Relaxed point defects in Ga3AlP4 (I-42m)

Each is one defect in a periodic cell, named by the atoms that it adds and removes. Nearby atoms may have rearranged, and its site needn't be the most stable one. Unless it was free, the lattice is the bulk crystal's, which may come from another functional.

One interstitial H atom (Al6Ga18HP24, charge +1), loosely relaxed in r2SCAN:
49
Lattice="2.7296 -8.1887 -5.459 2.7296 8.1887 -5.459 8.1887 -2.7296 5.459" pbc="T T T"
Ga 5.461 -2.74 -8.163
H 7.399 0.627 -7.33
P 6.821 -4.101 -6.813
P 4.092 -1.357 -6.825
P 9.595 -1.399 -6.799
P 4.066 4.097 -6.831
P 6.621 1.547 -6.614
Al 5.438 -5.463 -5.468
Ga 2.735 -2.729 -5.462
Ga 8.159 -2.733 -5.455
Al 5.362 -0.022 -5.36
P 6.883 -6.802 -4.148
P 4.097 -4.097 -4.095
P 9.541 -4.079 -4.095
P 6.821 -1.36 -4.088
P 12.268 -1.374 -4.1
P 9.559 1.36 -4.095
P 6.817 4.119 -4.069
P 4.072 6.783 -4.147
P 4.039 1.388 -4.05
Ga 5.79 -8.505 -3.068
Ga 2.665 -5.413 -2.775
Ga 8.208 -5.451 -2.709
Ga 5.461 -2.735 -2.727
Ga 10.904 -2.722 -2.722
Ga 2.697 -0.004 -2.71
Ga 8.199 0 -2.731
Ga 5.457 2.731 -2.72
P 9.566 -6.821 -1.368
P 6.823 -4.098 -1.362
P 4.098 -1.362 -1.374
P 9.549 -1.363 -1.359
P 1.345 1.366 -1.359
P 6.847 1.377 -1.382
P 9.564 4.083 -1.355
Ga 5.512 -0.012 -0.05
Ga 10.903 -10.899 -0.014
Al 8.206 -8.164 -0.003
Al 2.74 -2.759 -0.043
Al 8.198 -2.735 0.003
Ga 10.895 0.009 0.003
Al 8.184 2.74 0.012
Ga 5.494 -5.401 0.069
P 9.556 -4.105 1.363
P 6.833 -1.366 1.359
P 9.552 1.38 1.37
Ga 8.183 -5.452 2.725
Ga 5.503 -2.749 2.737
Ga 8.19 0.006 2.721

One interstitial H atom (Al6Ga18HP24, charge -1), loosely relaxed in r2SCAN:
49
Lattice="2.7296 -8.1887 -5.459 2.7296 8.1887 -5.459 8.1887 -2.7296 5.459" pbc="T T T"
Ga 5.415 -2.722 -8.168
Ga 5.441 2.787 -8.116
P 6.812 -4.091 -6.826
P 4.065 -1.353 -6.8
P 9.537 -1.36 -6.813
P 6.833 1.368 -6.824
P 4.179 4.219 -6.722
Al 5.442 -5.456 -5.466
Ga 8.183 -2.72 -5.462
Al 5.458 0.021 -5.458
Ga 2.77 2.802 -5.474
Ga 13.591 -2.7 -5.444
Al 10.898 0.004 -5.442
Ga 8.197 2.709 -5.45
P 6.804 -6.812 -4.107
P 4.074 -4.097 -4.108
P 9.539 -4.085 -4.089
P 6.829 -1.355 -4.103
P 12.271 -1.32 -4.062
P 4.074 1.379 -4.105
P 9.569 1.375 -4.069
P 6.834 4.002 -4.069
P 3.974 6.865 -4.066
Ga 5.451 -8.225 -2.774
Ga 5.451 -2.726 -2.769
Ga 2.704 0.012 -2.767
Ga 8.163 -5.453 -2.735
Ga 10.904 -2.708 -2.725
Ga 8.179 0.019 -2.717
Ga 5.452 2.693 -2.707
Ga 10.933 2.736 -2.663
P 4.108 -1.336 -1.463
P 9.531 -6.829 -1.372
P 6.809 -4.079 -1.368
P 9.566 -1.33 -1.35
P 1.346 1.36 -1.365
P 9.525 4.126 -1.358
P 6.815 1.356 -1.328
Ga 10.887 -5.458 0.005
Al 8.189 -2.715 -0.006
Ga 5.406 -0.049 0.014
Al 8.182 2.748 0
Al 2.95 -2.482 0.245
H 3.933 -1.503 1.233
P 9.522 -4.098 1.357
P 6.824 -1.379 1.355
P 9.535 1.372 1.368
Ga 5.394 -2.715 2.68
Ga 8.174 -0.008 2.718

One interstitial Cu atom (Al6CuGa18P24, charge -1), relaxed in r2SCAN:
49
Lattice="2.7296 -8.1887 -5.459 2.7296 8.1887 -5.459 8.1887 -2.7296 5.459" pbc="T T T"
Ga 5.46 0.02 -10.863
Ga 5.427 -2.729 -8.159
Ga 8.051 0.053 -8.109
Ga 5.431 2.787 -8.144
P 9.558 -1.363 -6.854
P 6.83 -4.095 -6.816
P 4.084 -1.365 -6.79
P 6.748 1.426 -6.75
P 4.178 4.196 -6.753
Al 5.457 -5.468 -5.464
Ga 8.22 -2.712 -5.462
Ga 2.77 2.792 -5.47
Al 5.43 0.003 -5.407
Ga 8.202 2.731 -5.436
P 6.808 -6.842 -4.104
P 4.081 -4.105 -4.114
P 9.565 -4.089 -4.095
P 6.847 -1.361 -4.109
P 12.287 -1.34 -4.077
P 4.068 1.383 -4.088
P 9.6 1.377 -4.11
P 6.849 4.057 -4.081
P 4.025 6.85 -4.045
Ga 5.454 -2.722 -2.785
Ga 2.714 0.003 -2.762
Ga 8.24 0.006 -2.768
Ga 8.172 -5.459 -2.747
Ga 10.929 -2.72 -2.718
Ga 5.454 2.735 -2.745
Ga 10.968 2.711 -2.696
Ga 8.238 5.313 -2.654
P 4.132 -1.333 -1.451
P 9.544 -6.834 -1.39
P 6.81 -4.088 -1.383
P 9.576 -1.338 -1.361
P 1.358 1.347 -1.357
P 6.903 1.425 -1.425
P 9.631 4.045 -1.289
Ga 5.528 0.067 -0.154
Al 8.19 -8.196 -0.009
Ga 10.893 -5.469 0
Al 8.19 -2.726 -0.018
Al 8.213 2.729 0.039
Al 2.881 -2.557 0.148
P 9.533 -4.097 1.348
P 6.822 -1.398 1.354
P 9.551 1.35 1.382
Cu 4.421 -1.049 1.635
Ga 8.185 -0.03 2.723

One interstitial Cu atom (Al6CuGa18P24, atomic moments summing to 0.4 μB), relaxed in r2SCAN:
49
Lattice="2.7296 -8.1887 -5.459 2.7296 8.1887 -5.459 8.1887 -2.7296 5.459" pbc="T T T"
Ga 5.466 0.027 -10.872
Ga 5.44 -2.731 -8.169
Ga 8.051 0.06 -8.103
P 6.823 -4.1 -6.818
P 4.092 -1.36 -6.805
P 9.558 -1.361 -6.82
P 6.767 1.43 -6.755
P 4.149 4.162 -6.774
Al 5.446 -5.468 -5.469
Ga 8.195 -2.735 -5.46
Ga 2.759 2.765 -5.467
Al 5.441 0.001 -5.424
P 6.815 -6.83 -4.103
P 4.086 -4.099 -4.109
P 9.561 -4.087 -4.091
P 6.843 -1.362 -4.105
P 12.286 -1.344 -4.074
P 4.076 1.374 -4.091
P 9.588 1.376 -4.101
P 6.843 4.08 -4.079
P 4.059 6.843 -4.06
Ga 5.459 -2.727 -2.768
Ga 2.71 0.005 -2.755
Ga 8.233 0 -2.757
Ga 8.185 -5.458 -2.737
Ga 2.711 -5.412 -2.704
Ga 10.925 -2.72 -2.717
Ga 5.447 2.738 -2.746
Ga 8.244 5.324 -2.647
P 9.553 -6.826 -1.382
P 6.813 -4.092 -1.382
P 4.118 -1.339 -1.424
P 9.57 -1.346 -1.356
P 1.355 1.352 -1.363
P 6.899 1.427 -1.423
P 9.625 4.056 -1.294
Ga 5.531 0.07 -0.159
Al 8.203 -8.182 -0.001
Ga 10.908 -5.461 -0.006
Ga 5.479 -5.445 0.024
Al 8.188 -2.734 -0.021
Al 8.211 2.733 0.041
Al 2.817 -2.629 0.078
P 9.54 -4.098 1.35
P 6.826 -1.383 1.355
P 9.56 1.35 1.375
Cu 4.452 -1.007 1.685
Ga 8.226 -5.471 2.75
Ga 8.188 -0.011 2.727

One interstitial Cu atom (Al16CuGa48P64, charge +1), relaxed in r2SCAN:
129
Lattice="0 -10.9183 -10.918 -10.9183 0 -10.918 10.9183 0 -10.918" pbc="T T T"
P 1.364 -9.553 -28.661
Ga 2.73 -8.198 -27.295
P -1.37 -9.56 -25.936
P 4.094 -9.555 -25.93
P 1.369 -6.822 -25.936
Ga 0.04 -8.233 -24.603
P -4.103 -9.563 -23.207
P 1.37 -9.56 -23.193
P 6.823 -9.552 -23.2
P -1.346 -6.842 -23.216
P 4.097 -6.823 -23.2
P 1.377 -4.085 -23.21
Ga 5.459 -10.91 -21.836
Al -2.73 -8.242 -21.838
Al 2.74 -8.191 -21.839
Cu -2.727 -5.483 -21.823
Ga 0.067 -5.458 -21.836
P -6.829 -9.558 -20.476
P -1.357 -9.563 -20.465
P 4.096 -9.554 -20.469
P 9.553 -9.552 -20.472
P -4.112 -6.844 -20.453
P 1.376 -6.834 -20.463
P 6.823 -6.825 -20.471
P -1.351 -4.078 -20.456
P 4.096 -4.096 -20.472
P 1.369 -1.362 -20.475
Ga 8.19 -10.91 -19.107
Ga -5.498 -8.233 -19.062
Ga 0.003 -8.194 -19.103
Ga 5.461 -8.187 -19.106
Ga 2.739 -5.458 -19.104
Ga 0.036 -2.691 -19.066
Ga 2.729 -0.001 -19.1
Ga -2.732 -5.459 -19.037
P -4.087 -9.561 -17.734
P 1.365 -9.553 -17.74
P 6.825 -9.553 -17.741
P -6.83 -6.819 -17.737
P -1.356 -6.835 -17.73
P 4.095 -6.825 -17.739
P 9.552 -6.825 -17.745
P -4.106 -4.082 -17.729
P 1.369 -4.101 -17.737
P 6.823 -4.094 -17.745
P -1.372 -1.36 -17.735
P 4.093 -1.367 -17.742
Ga -2.732 -8.191 -16.365
Ga 2.73 -8.188 -16.375
Ga 8.193 -8.191 -16.385
Al -5.462 -5.462 -16.368
Al 0.002 -5.458 -16.368
Al 5.458 -5.456 -16.386
Ga -8.189 -2.73 -16.374
Ga -2.728 -2.727 -16.365
Ga 2.729 -2.724 -16.376
Al 0.007 -0.001 -16.379
Al 5.452 -0.002 -16.378
P -1.364 -9.554 -15.011
P 4.095 -9.553 -15.013
P -4.094 -6.824 -15.01
P 1.365 -6.826 -15.011
P 6.817 -6.833 -15.023
P -6.824 -4.093 -15.011
P -1.366 -4.095 -15.011
P 4.091 -4.098 -15.016
P 9.562 -4.085 -15.027
P -4.096 -1.364 -15.011
P 1.365 -1.367 -15.012
P 6.828 -1.361 -15.017
Ga 5.456 -8.192 -13.65
Ga 8.191 -5.459 -13.712
Ga 5.422 -2.691 -13.681
Ga 2.729 -0.002 -13.653
Ga -2.732 -10.911 -13.647
Ga -5.459 -8.189 -13.647
Ga -0.001 -8.188 -13.645
Ga -8.18 -5.464 -13.65
Ga -2.73 -5.459 -13.643
Ga 2.72 -5.456 -13.649
Ga -5.458 -2.73 -13.645
Ga -0.001 -2.73 -13.647
Ga -2.728 -0.008 -13.647
P 1.363 -9.555 -12.282
P -1.364 -6.824 -12.282
P 4.084 -6.832 -12.291
P -4.096 -4.095 -12.282
P 1.361 -4.096 -12.282
P 6.81 -4.081 -12.293
P -6.823 -1.362 -12.284
P -1.364 -1.366 -12.282
P 4.09 -1.36 -12.275
P 9.561 -1.355 -12.288
Ga 0.001 -10.912 -10.913
Al -2.73 -8.186 -10.92
Al 2.72 -8.191 -10.916
Ga -5.456 -5.46 -10.916
Ga -0.005 -5.459 -10.916
Ga 5.392 -5.46 -10.913
Al -8.178 -2.727 -10.916
Al -2.73 -2.733 -10.92
Al 2.718 -2.728 -10.922
Al 8.189 -2.679 -10.919
Ga -5.46 -0.008 -10.913
Ga 0 -0.01 -10.918
P 1.362 -6.823 -9.555
P -1.365 -4.094 -9.554
P -4.094 -1.368 -9.555
P 1.363 -1.365 -9.551
P 4.081 -4.084 -9.544
P 6.817 -1.356 -9.547
Ga 0 -8.189 -8.19
Ga -2.73 -5.459 -8.192
Ga 2.719 -5.462 -8.186
Ga -5.459 -2.73 -8.189
Ga -0.003 -2.732 -8.188
Ga 5.455 -2.723 -8.185
Ga -2.732 -0.009 -8.189
Ga 2.729 0 -8.188
P 1.364 -4.093 -6.822
P -1.365 -1.366 -6.823
P 4.092 -1.366 -6.822
Al 0.001 -5.464 -5.47
Ga -2.735 -2.728 -5.468
Al -0.001 -0.001 -5.459
Al 5.459 0.001 -5.461
P 1.363 -1.367 -4.093
Ga 0.001 -2.725 -2.731
Ga 2.728 0 -2.729

One interstitial Cl atom (Al6ClGa18P24, charge -1), relaxed in r2SCAN:
49
Lattice="2.7296 -8.1887 -5.459 2.7296 8.1887 -5.459 8.1887 -2.7296 5.459" pbc="T T T"
Ga 5.546 -2.752 -8.167
Ga 8.164 -0.001 -8.203
P 9.578 -1.351 -6.858
P 4.118 4.077 -6.867
P 6.88 -4.125 -6.812
P 4.11 -1.386 -6.838
P 6.818 1.351 -6.817
Al 5.466 -5.47 -5.472
Ga 8.219 -2.692 -5.487
Al 5.45 -0.022 -5.472
Ga 2.776 2.72 -5.494
Ga 2.745 8.158 -5.453
Ga 2.764 -2.733 -5.425
P 6.735 -6.84 -4.099
P 4.139 -4.099 -4.108
P 9.584 -3.928 -4.093
P 6.819 -1.384 -4.139
P 12.325 -1.368 -4.094
P 4.072 1.326 -4.139
P 9.566 1.362 -4.13
P 6.81 4.08 -4.131
P 4.116 6.801 -4.099
Ga 2.775 -5.458 -2.755
Ga 2.723 -0.018 -2.753
Ga 8.195 -0.021 -2.813
Ga 5.435 2.706 -2.819
Ga 8.198 -5.42 -2.713
Ga 5.484 -2.74 -2.748
Ga 10.946 -2.674 -2.705
Ga 8.188 5.396 -2.733
P 6.818 1.348 -1.563
P 6.809 -4.088 -1.358
P 4.069 -1.408 -1.428
P 9.542 -1.343 -1.362
P 9.567 4.065 -1.357
P 9.596 -6.831 -1.255
P 1.405 1.312 -1.343
Ga 5.441 -0.048 -0.075
Al 8.216 -8.204 0.012
Ga 5.457 -5.464 -0.016
Al 8.202 -2.764 -0.01
Al 2.732 -2.743 -0.031
Al 8.188 2.701 0.008
Cl 6.897 1.405 1.278
P 9.562 -4.113 1.352
P 6.826 -1.5 1.363
P 9.739 1.356 1.367
Ga 8.19 -5.469 2.715
Ga 8.258 -0.041 2.749

One interstitial Cl atom (Al6ClGa18P24, charge +1), loosely relaxed in r2SCAN:
49
Lattice="2.7296 -8.1887 -5.459 2.7296 8.1887 -5.459 8.1887 -2.7296 5.459" pbc="T T T"
Ga 5.414 -0.071 -10.799
Ga 8.158 0.023 -8.168
Ga 5.655 -2.778 -7.981
P 4.106 -1.38 -6.815
P 9.542 -1.311 -6.819
P 6.794 1.39 -6.808
P 4.085 4.13 -6.843
P 6.944 -4.132 -6.658
Al 5.41 0.044 -5.451
Ga 8.165 2.748 -5.456
Al 5.479 -5.47 -5.373
Ga 2.744 -2.726 -5.434
Ga 8.105 -2.528 -5.42
Al 5.444 5.47 -5.442
P 4.107 -4.078 -4.069
P 9.369 -3.882 -4.07
P 12.268 -1.352 -4.072
P 4.034 1.371 -4.063
P 9.537 1.386 -4.105
P 6.808 4.114 -4.096
P 6.836 -6.827 -4.038
P 6.737 -1.268 -4.049
P 4.081 6.77 -4.027
Ga 5.425 2.748 -2.764
Ga 2.729 -5.438 -2.732
Ga 8.191 -5.448 -2.699
Ga 5.467 -2.727 -2.689
Ga 10.918 -2.717 -2.718
Ga 2.727 -0.044 -2.671
Ga 8.196 0.034 -2.737
P 9.596 -6.836 -1.35
P 9.523 -1.367 -1.374
P 6.758 1.366 -1.425
P 9.542 4.181 -1.427
P 6.83 -4.092 -1.332
P 4.117 -1.369 -1.315
P 1.407 1.223 -1.179
Al 7.732 3.184 -0.401
Ga 10.962 -0.053 -0.13
Al 8.192 -8.164 0.012
Al 8.193 -2.727 0.027
Ga 5.457 0.041 0.032
P 9.558 -4.092 1.378
P 6.853 -1.321 1.363
Cl 8.541 2.371 1.47
P 10.024 0.885 1.772
Ga 8.16 -5.447 2.709
Ga 5.436 -2.645 2.682
Ga 8.224 -0.224 2.939

One interstitial Cl atom (Al6ClGa18P24, atomic moments summing to 0.5 μB), loosely relaxed in r2SCAN:
49
Lattice="2.7296 -8.1887 -5.459 2.7296 8.1887 -5.459 8.1887 -2.7296 5.459" pbc="T T T"
Ga 5.405 -0.083 -10.797
Ga 8.159 0.027 -8.188
Ga 5.596 -2.798 -8.003
P 4.099 -1.377 -6.831
P 9.536 -1.298 -6.82
P 6.797 1.392 -6.828
P 4.06 4.131 -6.829
P 6.951 -4.106 -6.654
Al 5.443 0.006 -5.481
Ga 2.767 2.676 -5.516
Al 5.473 -5.463 -5.406
Ga 2.736 -2.708 -5.439
Ga 8.113 -2.525 -5.404
Al 5.431 5.473 -5.442
P 6.833 -6.811 -4.053
P 4.098 -4.073 -4.076
P 9.376 -3.851 -4.072
P 12.26 -1.347 -4.072
P 4.094 1.306 -4.112
P 9.527 1.39 -4.103
P 6.801 4.12 -4.099
P 6.747 -1.27 -4.048
P 4.063 6.76 -4.017
P 2.076 3.369 -3.44
Ga 5.386 2.748 -2.785
Ga 2.709 -5.423 -2.73
Ga 8.204 -5.425 -2.722
Ga 5.458 -2.716 -2.695
Ga 10.907 -2.707 -2.708
Ga 2.736 -0.02 -2.681
Ga 8.176 0.05 -2.72
Ga 10.877 2.754 -2.741
P 9.581 -6.815 -1.35
P 9.52 -1.341 -1.362
P 6.735 1.399 -1.443
P 9.518 4.192 -1.434
P 6.827 -4.083 -1.339
P 4.107 -1.364 -1.312
P 1.383 1.211 -1.171
Al 7.732 3.182 -0.359
Al 8.188 -8.151 0.008
Ga 5.43 -5.435 -0.004
Al 8.186 -2.708 0.025
Ga 5.461 0.058 0.018
P 9.548 -4.082 1.38
P 6.854 -1.294 1.363
Cl 8.571 2.248 1.353
Ga 5.433 -2.626 2.675
Ga 8.233 -0.168 2.93

One interstitial S atom (Al6Ga18P24S, charge -2), loosely relaxed in r2SCAN:
49
Lattice="2.7296 -8.1887 -5.459 2.7296 8.1887 -5.459 8.1887 -2.7296 5.459" pbc="T T T"
Ga 5.429 2.723 -8.169
Ga 8.196 0.023 -8.133
Ga 5.546 -2.652 -8.019
P 6.823 1.395 -6.776
P 4.049 4.104 -6.838
P 6.824 -4.047 -6.726
P 4.17 -1.355 -6.735
P 9.524 -1.372 -6.739
Al 5.422 5.473 -5.459
Al 5.435 -5.442 -5.424
Ga 8.23 -2.776 -5.354
Al 5.476 0.038 -5.384
Al 10.924 -0.009 -5.41
P 9.621 -4.28 -4.182
P 12.362 -1.412 -4.155
P 4.012 1.399 -4.163
P 4.053 -4.076 -4.068
P 9.541 1.363 -4.064
P 6.779 4.138 -4.091
P 6.796 -6.787 -4.04
P 6.826 -1.385 -4.048
P 4.121 6.848 -4.043
Ga 11.137 -3.014 -2.941
Ga 2.726 0.024 -2.761
Ga 5.244 2.857 -2.823
Ga 8.195 -5.421 -2.686
Ga 5.433 -2.724 -2.69
Ga 8.209 -0.051 -2.66
Ga 8.145 5.441 -2.642
P 9.826 -1.691 -1.737
P 6.535 1.491 -1.581
P 4.041 -1.349 -1.362
P 1.384 1.362 -1.364
P 9.542 -6.805 -1.315
P 6.844 -4.022 -1.313
P 9.508 4.018 -1.312
S 8.385 0.037 -0.3
Ga 10.793 -0.099 -0.151
Al 8.259 -2.478 -0.091
Al 8.173 2.417 -0.059
Ga 5.467 -5.413 0.042
Ga 10.893 -5.402 0.025
Ga 0.046 -0.048 -0.043
Ga 5.414 0.068 -0.02
P 9.503 -4.006 1.327
P 6.726 -1.369 1.459
P 9.735 1.483 1.557
Ga 8.175 -5.405 2.709
Ga 8.22 0.062 2.74

One interstitial S atom (Al6Ga18P24S), loosely relaxed in r2SCAN:
49
Lattice="2.7296 -8.1887 -5.459 2.7296 8.1887 -5.459 8.1887 -2.7296 5.459" pbc="T T T"
Ga 5.473 -2.74 -8.168
P 4.053 4.067 -6.851
P 6.815 -4.106 -6.796
P 9.714 -1.538 -6.844
P 4.114 -1.336 -6.839
S 7.627 0.239 -6.62
P 6.343 1.895 -6.484
Al 5.445 -5.483 -5.463
Ga 2.747 -2.709 -5.488
Ga 8.191 -2.743 -5.451
Al 5.45 5.393 -5.501
Al 5.403 0.014 -5.385
Ga 2.727 2.697 -5.435
P 6.881 -6.849 -4.166
P 4.058 6.731 -4.196
P 4.099 -4.088 -4.128
P 9.541 -4.12 -4.079
P 6.797 -1.397 -4.063
P 12.225 -1.388 -4.142
P 9.508 1.373 -4.129
P 4.018 1.329 -4.002
P 6.789 4.179 -3.975
Ga 5.775 -8.571 -3.088
Ga 2.617 -5.398 -2.888
Ga 8.182 -5.496 -2.714
Ga 5.458 -2.757 -2.707
Ga 10.903 -2.734 -2.726
Ga 2.678 -0.035 -2.674
Ga 8.191 -0.019 -2.743
Ga 5.436 2.712 -2.701
Ga 10.898 2.687 -2.749
P 9.56 -6.836 -1.365
P 6.814 -4.122 -1.354
P 4.088 -1.402 -1.355
P 9.553 -1.376 -1.363
P 6.846 1.347 -1.381
P 1.331 1.347 -1.338
P 9.603 4.015 -1.345
Ga 5.51 -0.036 -0.051
Al 8.141 -8.182 -0.043
Al 8.207 -2.756 -0.008
Al 8.184 2.703 0.018
Ga 10.894 5.451 -0.007
Ga 5.411 -5.29 0.117
P 9.552 -4.128 1.367
P 6.849 -1.395 1.352
P 9.557 1.35 1.38
Ga 8.189 -0.016 2.727
Ga 5.596 -2.822 2.752

One interstitial S atom (Al6Ga18P24S, charge -1, atomic moments summing to 0.4 μB), loosely relaxed in r2SCAN:
49
Lattice="2.7296 -8.1887 -5.459 2.7296 8.1887 -5.459 8.1887 -2.7296 5.459" pbc="T T T"
Ga 5.451 2.724 -8.176
Ga 5.494 -2.774 -8.116
Ga 8.117 -0.023 -8.084
P 6.834 -4.13 -6.789
P 9.544 -1.387 -6.788
P 6.781 1.38 -6.758
P 4.076 4.083 -6.814
P 4.179 -1.438 -6.748
Al 5.43 -5.458 -5.419
Ga 8.229 -2.793 -5.416
Al 5.481 -0.017 -5.399
Ga 2.749 2.706 -5.437
Al 5.438 5.451 -5.449
Ga 2.741 8.166 -5.443
P 9.637 1.445 -4.214
P 4.073 -4.076 -4.06
P 6.839 -1.414 -4.112
P 12.309 -1.391 -4.088
P 4.088 1.338 -4.084
P 6.832 4.114 -4.104
P 4.085 6.799 -4.055
P 9.621 -4.09 -4.017
P 6.692 -6.801 -3.94
Ga 8.741 -0.446 -3.165
Ga 5.394 2.779 -2.827
Ga 8.205 -5.44 -2.695
Ga 11.086 -2.847 -2.692
Ga 5.469 -2.704 -2.713
Ga 2.716 0.01 -2.712
Ga 10.904 2.735 -2.713
P 9.575 -6.838 -1.363
P 6.83 -4.052 -1.361
P 9.778 -1.569 -1.312
P 4.063 -1.366 -1.345
P 1.356 1.362 -1.349
P 9.527 4.077 -1.342
S 8.029 0.562 -1.222
P 6.297 1.745 -1.001
Al 8.221 -8.212 -0.001
Ga 10.896 -5.457 0.031
Ga 5.466 -5.415 -0.02
Al 8.201 -2.695 0.01
Al 8.194 2.692 0.044
Ga 5.24 0.007 0.155
P 9.533 -4.082 1.391
P 6.795 -1.329 1.361
P 9.615 1.366 1.412
Ga 5.466 -2.713 2.746
Ga 8.21 0.017 2.722

One interstitial Be atom (Al6BeGa18P24), relaxed in r2SCAN:
49
Lattice="2.7296 -8.1887 -5.459 2.7296 8.1887 -5.459 8.1887 -2.7296 5.459" pbc="T T T"
Ga 5.376 -2.754 -8.199
Ga 8.122 0 -8.158
P 4.126 4.104 -6.856
P 6.796 -4.094 -6.841
P 4.072 -1.354 -6.835
P 9.523 -1.338 -6.809
P 6.799 1.383 -6.806
Al 5.444 -5.437 -5.455
Ga 8.157 -2.72 -5.462
Al 5.457 -0.006 -5.456
Ga 2.827 2.698 -5.496
Ga 2.738 -2.707 -5.435
Al 10.918 0.002 -5.446
Al 5.46 5.446 -5.443
P 6.756 -6.804 -4.059
P 4.109 -4.074 -4.102
P 9.534 -4.058 -4.101
P 6.82 -1.371 -4.105
P 12.297 -1.362 -4.111
P 4.144 1.354 -4.07
P 9.579 1.376 -4.119
P 6.85 4.091 -4.08
P 4.061 6.797 -4.092
Ga 2.744 -5.445 -2.756
Ga 8.236 -0.01 -2.792
Ga 8.205 -5.464 -2.746
Ga 5.478 -2.724 -2.717
Ga 10.92 -2.698 -2.733
Ga 2.743 0.01 -2.73
Ga 5.485 2.737 -2.671
P 6.833 -4.095 -1.373
P 9.573 -1.351 -1.37
P 1.372 1.369 -1.363
P 9.558 4.126 -1.392
P 9.529 -6.799 -1.317
P 4.096 -1.362 -1.347
P 6.927 1.283 -1.338
Ga 5.473 -5.453 -0.007
Al 8.229 -2.744 -0.031
Ga 0.001 0.002 -0.002
Al 8.177 2.839 0.004
Ga 5.344 0.043 0.051
Be 7.623 0.525 0.554
P 9.521 1.263 1.236
P 6.884 -1.376 1.308
P 9.566 -4.084 1.368
Ga 8.195 -5.453 2.719
Ga 5.436 -2.672 2.743
Ga 8.144 0.029 2.849

One interstitial Be atom (Al6BeGa18P24, charge -2), loosely relaxed in r2SCAN:
49
Lattice="2.7296 -8.1887 -5.459 2.7296 8.1887 -5.459 8.1887 -2.7296 5.459" pbc="T T T"
Ga 5.458 -2.756 -8.179
Ga 8.146 -0.042 -8.185
P 6.812 -4.132 -6.846
P 4.098 -1.365 -6.849
P 9.543 -1.391 -6.836
P 6.792 1.349 -6.833
P 4.077 4.087 -6.842
Ga 2.742 -2.716 -5.458
Al 5.437 -0.018 -5.455
Ga 8.146 2.726 -5.452
Ga 2.731 8.153 -5.454
Al 5.437 -5.44 -5.441
Ga 8.185 -2.802 -5.426
P 12.286 -1.347 -4.15
P 9.565 1.35 -4.162
P 6.712 -6.785 -4.056
P 9.649 -4.179 -4.05
P 4.085 -4.07 -4.087
P 6.799 -1.396 -4.142
P 4.045 1.321 -4.137
P 6.769 4.086 -4.123
P 4.075 6.778 -4.11
Be 10.125 -6.197 -3.457
Ga 8.18 -0.031 -2.806
Ga 5.395 2.707 -2.796
Ga 8.159 5.429 -2.755
Ga 2.709 -5.449 -2.749
Ga 7.96 -5.379 -2.681
Ga 10.941 -2.706 -2.735
Ga 5.372 -2.634 -2.686
Ga 2.802 -0.11 -2.689
P 6.851 1.388 -1.532
P 9.614 -6.781 -1.443
P 9.538 -1.355 -1.402
P 9.573 4.09 -1.409
P 6.736 -4.011 -1.318
P 4.181 -1.27 -1.259
P 1.45 1.275 -1.309
Al 8.213 -8.172 -0.092
Al 2.754 -2.686 -0.08
Al 8.183 2.698 -0.143
Al 8.202 -2.725 -0.008
Ga 10.873 0.006 0.032
Ga 6.097 0.66 0.603
P 9.56 -4.105 1.344
P 6.857 -1.439 1.386
P 9.461 1.407 1.415
Ga 8.203 -5.48 2.689
Ga 8.262 -0.221 2.8

One interstitial Be atom (Al6BeGa18P24, charge -1, atomic moments summing to 0.4 μB), loosely relaxed in r2SCAN:
49
Lattice="2.7296 -8.1887 -5.459 2.7296 8.1887 -5.459 8.1887 -2.7296 5.459" pbc="T T T"
Ga 5.462 -2.747 -8.184
Ga 8.15 -0.034 -8.186
P 6.811 -4.134 -6.84
P 4.099 -1.365 -6.84
P 9.543 -1.396 -6.837
P 6.802 1.355 -6.831
P 4.079 4.095 -6.839
Ga 8.168 -2.781 -5.46
Ga 2.736 -2.718 -5.457
Al 5.446 -0.01 -5.459
Al 5.444 -5.443 -5.434
Ga 8.152 2.724 -5.449
Ga 2.735 8.165 -5.445
P 9.568 1.351 -4.152
P 6.731 -6.793 -4.054
P 9.605 -4.162 -4.067
P 4.081 -4.08 -4.09
P 6.804 -1.402 -4.13
P 12.276 -1.358 -4.134
P 4.043 1.334 -4.135
P 6.774 4.085 -4.119
P 4.081 6.786 -4.106
Be 10.145 -6.203 -3.46
Ga 8.187 -0.031 -2.808
Ga 5.403 2.708 -2.797
Ga 8.161 5.423 -2.756
Ga 2.709 -5.457 -2.746
Ga 7.968 -5.385 -2.681
Ga 5.371 -2.653 -2.684
Ga 10.927 -2.721 -2.737
Ga 2.787 -0.086 -2.69
P 6.85 1.383 -1.53
P 9.593 -6.792 -1.433
P 9.536 -1.363 -1.397
P 9.578 4.104 -1.395
P 6.744 -4.019 -1.307
P 4.172 -1.271 -1.272
P 1.437 1.296 -1.302
Al 8.182 2.701 -0.152
Al 8.198 -8.189 -0.071
Al 2.76 -2.687 -0.074
Al 8.203 -2.728 0.001
Ga 10.887 -0.005 -0.01
Ga 6.105 0.66 0.599
P 9.558 -4.101 1.35
P 6.846 -1.438 1.382
P 9.495 1.385 1.399
Ga 8.193 -5.471 2.693
Ga 8.253 -0.216 2.775
